Relaxed structures from a DFT study of an N vacancy near the interface of Al2O3 on Al0.25Ga0.75N(0001)

They can include metastable forms and reference structures, such as a clean host or a free molecule. Learned potentials proposed many of the starting structures, and made any amorphous part.

A reaction's end (Al71Ga56H5N74O79, charge +2), relaxed in r2SCAN:
285
Lattice="11.4785 0 0 -0.4415 11.47 0 -0.3357 -0.4538 23.5157" pbc="T T T"
N 3.489 0.884 0.028
N 5.578 3.18 0.049
N 8.719 2.399 0.148
N 2.526 4.004 0.113
N 10.943 4.796 0.103
N 7.84 5.495 0.069
N 0.796 10.088 0.065
N 0.35 1.68 0.196
N 4.709 6.289 0.199
N 6.919 8.591 0.187
N 6.538 0.16 0.311
N 1.73 7.082 0.28
N 10.037 7.842 0.331
N 3.944 9.327 0.253
N 9.116 10.921 0.335
Al 5.185 1.46 0.691
Ga 2.175 2.189 0.686
Ga 10.467 3.012 0.726
Ga 7.348 3.721 0.667
Ga 4.319 4.465 0.746
Ga 2.559 10.61 0.723
Ga 1.212 5.252 0.783
Ga 9.566 5.996 0.793
Ga 6.535 6.76 0.766
Al 3.485 7.568 0.829
Ga 0.348 8.349 0.83
Al 5.664 9.833 0.844
Ga 10.955 11.336 0.787
Al 8.284 0.721 0.866
Ga 8.661 9.089 0.886
N 5.186 1.393 2.661
N 2.148 2.171 2.685
N 10.509 2.97 2.696
N 7.397 3.726 2.684
N 4.307 4.489 2.722
N 6.517 6.796 2.732
N 3.393 7.555 2.727
N 5.653 9.89 2.743
N 2.539 10.655 2.731
N 8.238 0.68 2.756
N 1.232 5.304 2.752
N 9.608 6.011 2.759
N 0.385 8.305 2.802
N 8.718 9.089 2.812
N 10.95 11.369 2.765
Al 3.465 0.939 3.199
Al 6.505 0.176 3.313
Ga 0.355 1.715 3.322
Ga 8.728 2.477 3.336
Ga 5.638 3.205 3.284
Ga 2.542 3.982 3.32
Ga 7.828 5.503 3.34
Ga 4.751 6.279 3.335
Ga 3.873 9.346 3.322
Ga 10.944 4.748 3.365
Al 1.683 7.039 3.358
Ga 10.05 7.798 3.362
Ga 6.946 8.572 3.388
Ga 0.791 10.097 3.358
Ga 9.151 10.885 3.369
H 2.24 0.613 4.839
N 6.506 0.167 5.228
N 3.195 0.823 5.188
N 0.319 1.711 5.308
N 8.774 2.47 5.304
N 5.631 3.22 5.259
N 2.538 4.002 5.288
N 10.926 4.699 5.334
N 7.811 5.548 5.302
N 4.796 6.309 5.301
N 1.661 7.056 5.264
N 10.035 7.843 5.321
N 6.987 8.559 5.347
N 3.842 9.361 5.287
N 9.174 10.829 5.333
Ga 8.299 0.681 5.927
Al 10.484 2.96 5.948
Ga 7.428 3.75 5.914
Ga 4.314 4.519 5.895
Ga 9.603 6.017 5.92
Al 6.529 6.803 5.907
Ga 3.435 7.552 5.922
Ga 0.328 8.307 5.931
Al 8.728 9.076 5.93
Ga 5.647 9.846 5.923
Ga 11.354 -0.077 5.968
Ga 5.348 1.487 5.952
Ga 2.031 2.315 6.028
Ga 1.203 5.273 5.955
Al 2.636 10.553 5.996
N 5.141 1.437 7.837
N 4.265 4.493 7.829
N 6.532 6.804 7.792
N 8.75 9.094 7.818
N 2.558 10.593 7.835
N -0.051 -0.06 7.904
N 8.278 0.7 7.876
N 2.05 2.24 7.95
N 10.494 2.897 7.853
N 7.431 3.693 7.862
N 1.247 5.229 7.921
N 9.617 6.009 7.856
N 3.432 7.618 7.865
N 0.348 8.326 7.864
N 5.578 9.87 7.859
Ga 4.764 6.297 8.427
Ga 6.503 0.175 8.522
Ga 3.381 0.926 8.534
Al 8.743 2.445 8.472
Ga 5.624 3.249 8.458
Al 2.573 3.991 8.511
Ga 10.902 4.718 8.518
Ga 7.838 5.522 8.477
Ga 1.681 7.052 8.516
Ga 10.047 7.788 8.513
Ga 6.963 8.608 8.453
Al 3.865 9.355 8.498
Ga 9.183 10.871 8.511
Al 0.315 1.69 8.567
Ga 0.792 10.084 8.569
N 8.775 2.46 10.348
N 4.767 6.277 10.337
N 5.601 3.266 10.377
N 2.653 3.983 10.402
N 7.811 5.532 10.417
N 10.063 7.757 10.449
N 6.937 8.697 10.376
N 3.853 9.411 10.375
N 9.215 10.88 10.443
N 6.454 0.204 10.463
N 3.363 0.888 10.479
N 0.299 1.677 10.497
N 10.875 4.693 10.478
N 1.689 7.033 10.476
N 0.847 10.043 10.507
Ga 7.406 3.712 10.931
Ga 1.231 5.204 10.906
Al 4.385 4.562 11.005
Ga 6.503 6.86 10.976
Ga 3.493 7.592 10.993
Ga 8.746 9.103 11.015
Al 5.596 9.903 11.009
Ga 8.278 0.68 11.077
Ga 5.121 1.513 11.051
Ga 2.078 2.233 11.09
Al 10.454 2.928 11.062
Al 2.551 10.595 11.128
Ga -0.066 -0.186 11.209
Ga 9.538 6.007 11.188
Ga 0.335 8.252 11.166
H 8.303 0.653 12.608
O 1.172 4.998 12.726
O 6.603 7.348 12.731
O 5.334 9.91 12.739
O 4.725 2.03 12.85
O 7.337 3.353 12.752
O 4.757 4.769 12.752
O 3.876 7.474 12.785
O 9.074 8.953 12.826
O 10.403 2.978 12.876
O 2.589 10.781 12.909
O 1.864 2.43 12.993
O 9.006 6.102 13.007
O 0.239 7.871 13.048
O -0.244 10.723 12.994
Al 5.693 3.387 13.639
Al 8.161 7.642 13.572
Al 0.503 3.582 13.688
Al 5.326 8.294 13.713
Al 8.758 2.848 13.765
Al 3.997 6.028 13.816
Al 0.846 6.376 13.801
Al 4.163 10.741 13.848
Al 3.31 2.174 14
Al 10.576 9.183 13.971
Al 1.141 11.154 14.199
O 8.693 1.272 14.62
O -0.356 5.332 14.592
O 2.414 6.169 14.663
O 5.552 0.406 14.82
O 4.146 3.551 14.84
Al 9.342 5.696 14.803
O 6.971 8.562 14.762
O 5.11 6.775 14.925
O 4.243 9.306 14.872
O 3.105 0.682 14.992
O 9.617 7.595 14.984
O 0.443 0.798 15.071
O 6.697 2.913 15.087
O 9.036 3.947 15.065
O 0.749 9.64 15.12
O 9.476 10.19 15.125
Al 10.169 0.443 15.271
Al 7.052 1.085 15.446
O 0.875 3.352 15.413
O 7.533 5.853 15.517
Al 8.002 9.549 15.858
Al 6.519 7.232 16.02
Al 7.503 4.141 16.186
Al -0.107 4.743 16.341
Al 4.521 0.758 16.36
Al 2.36 6.359 16.432
O 7.271 11.018 16.425
Al 0.555 1.931 16.562
Al 4.348 3.872 16.585
Al 4.036 9.034 16.564
O 2.522 8.106 16.746
O 10.31 1.287 16.79
O 9.753 5.69 16.82
Al 0.995 9.113 16.777
O 0.736 6.16 16.867
Al 9.658 7.472 16.909
O 6.151 1.35 17.045
O 7.996 8.166 16.984
O 3.812 2.273 17.12
O 5.929 4.435 17.221
O 5.316 7.951 17.229
O 3.264 5.117 17.302
O 10.811 8.782 17.301
O 3.955 10.666 17.304
O -0.203 3.417 17.561
O 8.485 3.708 17.675
Al 7.158 0.301 17.946
O 1.521 1.334 18.004
Al 9.605 2.388 17.961
O 1.572 9.811 18.367
Al 9.078 5.252 18.56
O 8.482 1.115 18.668
Al 3.247 2.23 18.792
O 9.729 7.114 18.868
Al 5.069 7.583 18.947
Al 5.886 4.548 19.039
Al 10.275 9.213 18.97
Al 1.518 -0.083 19.103
O 5.898 10.712 19.099
O 2.104 3.592 19.23
Al 2.921 5.225 19.243
O 8.682 10.022 19.224
Al 4.085 10.574 19.215
O -0.632 10.926 19.183
Al 0.276 3.358 19.341
O 4.647 5.921 19.318
O 3.745 8.733 19.282
O 1.68 6.565 19.357
O 3.397 0.53 19.483
O 10.555 2.062 19.489
O 4.784 3.19 19.52
O 10.635 4.838 19.523
Al 1.945 8.368 19.523
Al 9.846 0.392 19.567
O 7.52 5.13 19.574
Al -0.181 6.578 19.697
Al 7.104 9.607 19.725
O 6.496 8.011 19.812
O 0.115 8.438 19.958
O 1.577 -0.343 21.029
O 6.698 1.973 21.227
O 0.537 3.511 21.227
O 3.031 5.046 21.177
O 3.985 10.534 21.203
O 9.294 0.526 21.3
O 3.407 2.203 21.445
Al 5.217 2.849 21.381
O 5.787 4.667 21.428
O 2.041 8.584 21.352
Al 3.182 0.378 21.529
O 8.917 3.762 21.471
Al 7.58 5.044 21.495
O 10.824 6.294 21.468
O 7.225 9.676 21.504
O 8.015 6.837 21.611
O 4.822 7.556 21.607
O 10.017 9.194 21.636
Al 0.464 9.513 21.609
Al 2.233 3.555 21.732
Al 10.581 4.465 21.68
Al 6.621 7.989 21.745
Al 8.323 2.032 21.754
Al 4.465 5.809 21.835
Al 3.668 8.918 21.887
Al 9.624 7.456 22.01
Al 8.741 10.392 22.02
H 0 1.199 22.688
H 6.237 -0.318 22.8
H 1.356 6.652 22.773

A reaction's end (Al71Ga56H5N74O79, charge +2), relaxed in r2SCAN:
285
Lattice="11.4785 0 0 -0.4415 11.47 0 -0.3357 -0.4538 23.5157" pbc="T T T"
N 3.486 0.892 0.019
N 5.576 3.179 0.05
N 8.72 2.402 0.147
N 2.527 4.004 0.117
N 10.943 4.797 0.102
N 7.84 5.496 0.069
N 0.795 10.093 0.066
N 0.353 1.684 0.197
N 4.711 6.288 0.194
N 6.924 8.591 0.186
N 6.535 0.172 0.309
N 1.726 7.084 0.278
N 10.042 7.844 0.334
N 3.943 9.335 0.267
N 9.112 10.924 0.333
Al 5.171 1.464 0.713
Ga 2.178 2.188 0.705
Ga 10.469 3.012 0.728
Ga 7.345 3.72 0.67
Ga 4.32 4.464 0.749
Ga 2.55 10.636 0.725
Ga 1.211 5.25 0.782
Ga 9.567 5.995 0.792
Ga 6.536 6.759 0.761
Al 3.483 7.562 0.814
Ga 0.351 8.357 0.836
Al 5.679 9.844 0.823
Ga 10.951 11.344 0.785
Al 8.282 0.728 0.865
Ga 8.667 9.093 0.884
N 5.162 1.39 2.672
N 2.145 2.174 2.695
N 10.51 2.97 2.696
N 7.394 3.725 2.684
N 4.308 4.491 2.723
N 1.231 5.306 2.749
N 6.517 6.795 2.731
N 3.395 7.559 2.719
N 5.676 9.9 2.731
N 2.533 10.675 2.735
N 8.235 0.685 2.755
N 9.608 6.012 2.759
N 0.393 8.316 2.812
N 8.723 9.09 2.812
N 10.941 11.375 2.758
Ga 3.898 9.373 3.184
Al 6.5 0.196 3.314
Al 3.435 0.951 3.318
Ga 0.361 1.713 3.335
Ga 8.731 2.481 3.336
Ga 5.635 3.198 3.3
Ga 2.542 3.981 3.325
Ga 7.829 5.496 3.341
Ga 4.751 6.276 3.33
Al 1.68 7.032 3.35
Ga 10.943 4.744 3.363
Ga 10.056 7.797 3.358
Ga 6.955 8.565 3.37
Ga 0.782 10.125 3.368
Ga 9.147 10.891 3.371
H 2.69 9.026 4.878
N 6.504 0.169 5.227
N 3.395 0.929 5.248
N 3.611 9.345 5.232
N 0.315 1.707 5.304
N 8.78 2.471 5.303
N 5.648 3.21 5.268
N 2.538 3.99 5.287
N 10.924 4.694 5.331
N 7.811 5.542 5.303
N 4.803 6.298 5.301
N 1.667 7.048 5.267
N 10.032 7.831 5.319
N 6.981 8.551 5.337
N 9.175 10.827 5.333
Ga 11.379 -0.083 5.947
Ga 8.298 0.694 5.925
Ga 5.184 1.452 5.91
Al 10.495 2.951 5.948
Ga 7.416 3.732 5.916
Ga 4.322 4.484 5.891
Ga 9.599 6.002 5.921
Al 6.534 6.786 5.912
Ga 0.314 8.276 5.948
Al 8.745 9.076 5.927
Ga 2.081 2.224 5.953
Ga 1.203 5.237 5.954
Ga 3.441 7.447 5.991
Ga 5.787 9.901 5.952
Al 2.582 10.76 6.002
N 5.153 1.442 7.849
N 4.268 4.492 7.828
N 6.531 6.801 7.793
N 8.742 9.091 7.814
N 5.561 9.866 7.835
N 2.551 10.616 7.835
N -0.054 -0.062 7.894
N 8.277 0.696 7.874
N 2.053 2.233 7.92
N 10.495 2.896 7.853
N 7.438 3.694 7.865
N 1.247 5.228 7.919
N 9.618 6.009 7.857
N 3.433 7.61 7.889
N 0.347 8.325 7.87
Ga 4.772 6.279 8.445
Ga 6.494 0.201 8.518
Ga 3.392 0.951 8.545
Al 0.328 1.69 8.549
Al 8.746 2.444 8.471
Ga 5.63 3.237 8.452
Al 2.571 3.975 8.492
Ga 10.901 4.713 8.518
Ga 7.842 5.515 8.479
Ga 1.669 7.043 8.53
Ga 10.043 7.786 8.517
Ga 6.961 8.598 8.458
Al 3.844 9.367 8.487
Ga 9.185 10.874 8.503
Ga 0.789 10.094 8.566
N 8.775 2.458 10.349
N 4.767 6.275 10.347
N 5.603 3.267 10.378
N 2.652 3.979 10.392
N 7.812 5.533 10.419
N 6.931 8.698 10.374
N 3.851 9.414 10.364
N 9.216 10.879 10.437
N 6.455 0.2 10.459
N 3.364 0.891 10.49
N 0.301 1.675 10.489
N 10.875 4.692 10.478
N 1.688 7.031 10.481
N 10.061 7.758 10.45
N 0.847 10.042 10.505
Ga 7.406 3.71 10.931
Ga 1.233 5.198 10.905
Al 4.382 4.556 11.005
Ga 6.503 6.857 10.981
Ga 3.493 7.595 10.992
Ga 8.745 9.106 11.014
Al 5.591 9.906 11.008
Ga 8.279 0.677 11.074
Ga 5.123 1.515 11.051
Ga 2.077 2.232 11.088
Al 10.456 2.925 11.057
Al 2.55 10.598 11.127
Ga -0.066 -0.184 11.204
Ga 9.539 6.006 11.19
Ga 0.334 8.254 11.167
H 8.303 0.65 12.605
O 1.173 4.998 12.725
O 6.603 7.354 12.731
O 5.327 9.913 12.737
O 7.339 3.355 12.754
O 4.754 4.768 12.753
O 3.875 7.478 12.784
O 9.072 8.955 12.824
O 4.729 2.029 12.852
O 10.406 2.978 12.874
O 2.586 10.778 12.909
O 1.865 2.43 12.993
O 9.005 6.104 13.008
O 0.237 7.872 13.048
O -0.246 10.724 12.991
Al 5.694 3.388 13.64
Al 8.161 7.645 13.574
Al 0.505 3.581 13.687
Al 5.324 8.298 13.714
Al 8.761 2.85 13.764
Al 3.996 6.031 13.814
Al 0.846 6.376 13.799
Al 4.158 10.745 13.85
Al 3.312 2.174 13.999
Al 10.575 9.185 13.97
Al 1.14 11.153 14.196
O 8.694 1.275 14.62
O -0.356 5.336 14.593
O 2.414 6.171 14.662
O 5.554 0.407 14.822
O 4.147 3.55 14.841
Al 9.342 5.699 14.803
O 6.97 8.566 14.762
O 5.11 6.778 14.923
O 4.242 9.309 14.873
O 3.109 0.68 14.988
O 9.615 7.598 14.983
O 0.444 0.799 15.07
O 6.696 2.916 15.089
O 9.037 3.949 15.065
O 0.747 9.641 15.119
O 9.475 10.192 15.124
Al 10.169 0.445 15.27
Al 7.053 1.088 15.446
O 0.874 3.353 15.412
O 7.533 5.855 15.516
Al 8.001 9.552 15.858
Al 6.518 7.234 16.02
Al 7.504 4.143 16.186
Al -0.107 4.743 16.34
Al 4.523 0.76 16.361
Al 2.361 6.36 16.432
O 7.272 11.021 16.426
Al 0.556 1.932 16.561
Al 4.349 3.873 16.587
Al 4.035 9.036 16.564
O 2.522 8.108 16.745
O 10.311 1.288 16.789
O 9.753 5.693 16.819
Al 0.995 9.115 16.776
O 0.738 6.159 16.869
Al 9.657 7.475 16.91
O 6.152 1.353 17.046
O 7.995 8.168 16.985
O 3.812 2.274 17.121
O 5.93 4.438 17.223
O 5.315 7.952 17.229
O 3.267 5.121 17.303
O 10.811 8.784 17.301
O 3.955 10.668 17.305
O -0.204 3.418 17.56
O 8.486 3.71 17.675
Al 7.159 0.304 17.947
O 1.52 1.335 18.004
Al 9.607 2.39 17.96
O 1.572 9.812 18.367
Al 9.079 5.253 18.56
O 8.483 1.117 18.669
Al 3.25 2.233 18.795
O 9.73 7.117 18.869
Al 5.067 7.585 18.946
Al 5.888 4.55 19.041
Al 10.276 9.214 18.971
Al 1.519 -0.081 19.103
O 5.899 10.713 19.099
O 2.104 3.594 19.225
Al 2.92 5.226 19.243
O 8.682 10.023 19.225
Al 4.085 10.576 19.216
O -0.632 10.927 19.182
Al 0.278 3.36 19.34
O 4.647 5.923 19.325
O 3.745 8.735 19.283
O 1.681 6.568 19.358
O 3.398 0.532 19.483
O 10.556 2.064 19.488
O 4.785 3.192 19.521
O 10.636 4.84 19.522
Al 1.945 8.371 19.525
Al 9.847 0.395 19.567
O 7.521 5.132 19.574
Al -0.18 6.58 19.697
Al 7.103 9.608 19.725
O 6.495 8.011 19.813
O 0.116 8.44 19.96
O 1.577 -0.342 21.027
O 6.699 1.975 21.227
O 0.539 3.513 21.227
O 3.029 5.047 21.178
O 3.984 10.537 21.206
O 9.294 0.528 21.299
O 3.406 2.207 21.44
Al 5.217 2.849 21.385
O 5.788 4.668 21.427
O 2.041 8.585 21.357
Al 3.181 0.383 21.531
O 8.918 3.764 21.47
Al 7.582 5.044 21.495
O 10.826 6.296 21.468
O 7.225 9.677 21.503
O 8.018 6.839 21.612
O 4.82 7.562 21.613
O 10.017 9.196 21.637
Al 0.463 9.516 21.61
Al 2.233 3.556 21.738
Al 10.582 4.466 21.68
Al 6.623 7.989 21.741
Al 8.324 2.034 21.754
Al 4.465 5.811 21.829
Al 3.667 8.924 21.893
Al 9.627 7.458 22.012
Al 8.74 10.394 22.019
H 0.011 1.206 22.69
H 6.227 -0.287 22.798
H 1.344 6.654 22.772

A reaction's end (Al71Ga56H5N74O79, charge +2), relaxed in r2SCAN:
285
Lattice="11.4785 0 0 -0.4415 11.47 0 -0.3357 -0.4538 23.5157" pbc="T T T"
N 3.491 0.888 0.025
N 5.581 3.181 0.041
N 8.724 2.401 0.148
N 2.529 4.006 0.116
N 10.947 4.796 0.109
N 7.843 5.497 0.067
N 0.803 10.092 0.073
N 0.355 1.682 0.197
N 4.712 6.291 0.197
N 6.923 8.593 0.184
N 6.542 0.167 0.307
N 1.73 7.084 0.28
N 10.042 7.844 0.335
N 3.945 9.333 0.26
N 9.118 10.923 0.336
Al 5.183 1.463 0.706
Ga 2.18 2.189 0.7
Ga 10.473 3.01 0.733
Ga 7.35 3.722 0.67
Ga 4.324 4.465 0.749
Ga 2.565 10.626 0.74
Ga 1.216 5.253 0.788
Ga 9.569 5.996 0.797
Ga 6.538 6.762 0.766
Al 3.487 7.568 0.826
Ga 0.352 8.354 0.837
Al 5.672 9.841 0.839
Ga 10.956 11.341 0.79
Al 8.286 0.725 0.868
Ga 8.664 9.092 0.888
N 5.181 1.396 2.658
N 2.148 2.179 2.687
N 10.519 2.966 2.701
N 7.404 3.727 2.682
N 4.314 4.491 2.719
N 6.521 6.798 2.731
N 3.395 7.553 2.722
N 5.668 9.896 2.733
N 8.245 0.684 2.756
N 1.236 5.311 2.755
N 9.614 6.011 2.763
N 0.39 8.315 2.81
N 8.724 9.09 2.814
N 2.55 10.669 2.756
N 10.951 11.369 2.765
Al 6.506 0.187 3.318
Al 3.453 0.964 3.288
Ga 0.37 1.707 3.335
Ga 8.737 2.479 3.338
Ga 5.644 3.202 3.295
Ga 2.548 3.985 3.322
Ga 7.83 5.501 3.34
Ga 4.754 6.278 3.333
Ga 3.892 9.344 3.294
Ga 10.951 4.743 3.365
Al 1.685 7.044 3.359
Ga 10.055 7.799 3.361
Ga 6.951 8.574 3.384
Ga 0.801 10.114 3.353
Ga 9.152 10.888 3.372
N 6.53 0.177 5.229
N 3.428 0.943 5.206
N 0.33 1.687 5.314
N 8.793 2.472 5.307
N 5.655 3.23 5.262
N 2.542 3.988 5.287
N 10.934 4.69 5.336
N 7.815 5.548 5.302
N 4.792 6.317 5.3
N 1.658 7.061 5.27
N 10.037 7.838 5.326
N 6.994 8.558 5.346
N 3.868 9.363 5.254
N 9.188 10.824 5.34
Al 2.724 10.687 5.793
Ga -0.082 -0.113 5.926
Ga 8.293 0.688 5.909
Ga 5.216 1.461 5.882
Ga 2.106 2.21 5.932
Al 10.509 2.942 5.945
Ga 7.426 3.738 5.904
Ga 4.324 4.51 5.878
Ga 1.216 5.252 5.945
Ga 9.605 6.002 5.905
Al 6.529 6.801 5.898
Ga 3.434 7.57 5.904
Ga 0.327 8.313 5.917
Al 8.729 9.075 5.922
Ga 5.665 9.866 5.9
N 2.674 10.706 7.693
H 1.669 10.894 7.699
N 5.196 1.474 7.831
N 4.268 4.499 7.822
N 9.606 5.978 7.849
N 6.525 6.807 7.788
N 8.741 9.087 7.821
N 5.558 9.883 7.847
N -0.036 -0.09 7.907
N 8.283 0.704 7.87
N 2.065 2.224 7.914
N 10.51 2.878 7.857
N 7.45 3.698 7.859
N 1.245 5.224 7.919
N 3.412 7.63 7.855
N 0.314 8.281 7.869
Ga 5.646 3.262 8.44
Ga 4.753 6.299 8.413
Ga 6.938 8.612 8.443
Ga 6.5 0.196 8.502
Ga 3.467 1.032 8.534
Al 8.752 2.447 8.466
Al 2.573 3.979 8.479
Ga 10.905 4.701 8.512
Ga 7.824 5.514 8.47
Ga 1.68 7.031 8.519
Ga 9.987 7.731 8.512
Al 3.852 9.355 8.471
Ga 9.135 10.879 8.499
Al 0.343 1.683 8.559
Ga 0.414 9.922 8.763
N 8.773 2.457 10.346
N 4.755 6.283 10.327
N 3.828 9.421 10.347
N 5.599 3.271 10.37
N 2.649 3.975 10.385
N 7.801 5.534 10.414
N 6.922 8.702 10.369
N 9.216 10.874 10.437
N 6.452 0.206 10.455
N 3.365 0.887 10.469
N 0.3 1.667 10.499
N 10.87 4.689 10.477
N 1.68 7.027 10.48
N 10.051 7.75 10.451
N 0.811 10.021 10.576
Ga 7.401 3.71 10.925
Ga 1.23 5.189 10.902
Ga 5.128 1.519 11.049
Al 4.381 4.563 10.992
Ga 6.492 6.862 10.97
Ga 3.485 7.596 10.984
Ga 8.73 9.1 11.018
Al 5.58 9.912 10.995
Ga 8.268 0.682 11.072
Ga 2.08 2.232 11.088
Al 10.45 2.925 11.058
Al 2.547 10.601 11.12
Ga 9.525 5.992 11.191
Ga 0.317 8.2 11.218
Ga -0.101 -0.158 11.264
H 8.321 0.635 12.602
O 7.334 3.346 12.746
O 4.752 4.768 12.744
O 1.172 4.992 12.724
O 6.598 7.358 12.723
O 5.309 9.917 12.725
O 4.721 2.025 12.846
O 3.871 7.481 12.775
O 9.075 8.949 12.826
O 10.4 2.97 12.873
O 2.571 10.78 12.899
O 1.862 2.423 12.99
O 9 6.101 13.01
O -0.265 10.728 13.02
O 0.234 7.856 13.077
Al 5.689 3.385 13.637
Al 8.154 7.641 13.573
Al 0.497 3.577 13.689
Al 5.319 8.304 13.708
Al 8.752 2.846 13.766
Al 4 6.033 13.805
Al 0.85 6.358 13.816
Al 4.147 10.752 13.849
Al 3.307 2.171 14
Al 10.563 9.172 14
Al 1.136 11.151 14.21
O 8.691 1.267 14.616
O -0.362 5.315 14.586
O 2.424 6.162 14.659
O 5.553 0.408 14.82
O 4.148 3.543 14.838
Al 9.339 5.695 14.808
O 6.968 8.568 14.758
O 5.11 6.782 14.914
O 4.238 9.313 14.869
O 3.111 0.668 14.98
O 9.62 7.598 14.983
O 0.444 0.796 15.08
O 6.698 2.913 15.083
O 9.031 3.945 15.064
O 0.741 9.634 15.123
O 9.468 10.19 15.136
Al 10.167 0.444 15.275
Al 7.052 1.085 15.448
O 0.88 3.348 15.411
O 7.53 5.854 15.511
Al 7.993 9.551 15.865
Al 6.515 7.233 16.017
Al 7.499 4.141 16.186
Al -0.106 4.742 16.34
Al 4.525 0.759 16.365
Al 2.368 6.361 16.428
O 7.265 11.02 16.429
Al 0.555 1.933 16.569
Al 4.346 3.87 16.586
Al 4.037 9.038 16.563
O 2.525 8.108 16.739
O 10.306 1.294 16.789
O 9.753 5.691 16.813
O 0.735 6.173 16.836
Al 0.994 9.107 16.781
Al 9.656 7.473 16.917
O 6.153 1.356 17.046
O 7.991 8.162 16.981
O 3.808 2.27 17.119
O 5.928 4.435 17.22
O 5.315 7.951 17.224
O 3.262 5.116 17.298
O 10.807 8.785 17.303
O 3.957 10.669 17.305
O -0.199 3.421 17.56
O 8.485 3.711 17.673
Al 7.156 0.307 17.952
O 1.519 1.332 18.004
Al 9.604 2.393 17.964
O 1.57 9.809 18.367
Al 9.077 5.253 18.562
O 8.483 1.118 18.67
Al 3.253 2.232 18.799
O 9.727 7.112 18.863
Al 5.069 7.585 18.946
Al 5.886 4.549 19.044
Al 10.279 9.22 18.973
Al 1.522 -0.082 19.105
O 5.899 10.714 19.101
O 2.104 3.593 19.224
Al 2.921 5.225 19.245
O 8.683 10.023 19.218
Al 4.085 10.574 19.221
O -0.631 10.93 19.184
Al 0.278 3.363 19.344
O 4.646 5.923 19.313
O 1.677 6.565 19.348
O 3.744 8.734 19.276
O 3.397 0.53 19.48
O 10.556 2.066 19.488
O 4.785 3.191 19.519
O 10.638 4.842 19.516
Al 1.945 8.368 19.526
Al 9.848 0.396 19.569
O 7.521 5.131 19.573
Al -0.184 6.579 19.7
Al 7.106 9.609 19.726
O 6.497 8.014 19.81
O 0.115 8.437 19.958
O 1.579 -0.345 21.029
O 6.704 1.98 21.222
O 0.54 3.518 21.227
O 3.031 5.048 21.175
O 3.983 10.533 21.202
O 9.297 0.528 21.299
O 3.406 2.205 21.439
Al 5.22 2.849 21.393
O 5.788 4.671 21.422
O 2.042 8.582 21.354
Al 3.182 0.38 21.538
O 8.922 3.766 21.471
Al 7.583 5.046 21.498
O 10.823 6.294 21.468
O 7.23 9.677 21.502
O 8.018 6.84 21.609
O 4.821 7.56 21.605
O 10.022 9.197 21.638
Al 0.468 9.515 21.618
Al 2.235 3.557 21.74
Al 10.584 4.465 21.692
Al 6.623 7.991 21.745
Al 8.327 2.035 21.757
Al 4.466 5.812 21.836
Al 3.667 8.921 21.896
Al 9.626 7.458 22.015
Al 8.744 10.395 22.024
H 0.008 1.201 22.69
H 6.239 -0.302 22.796
H 1.352 6.655 22.774
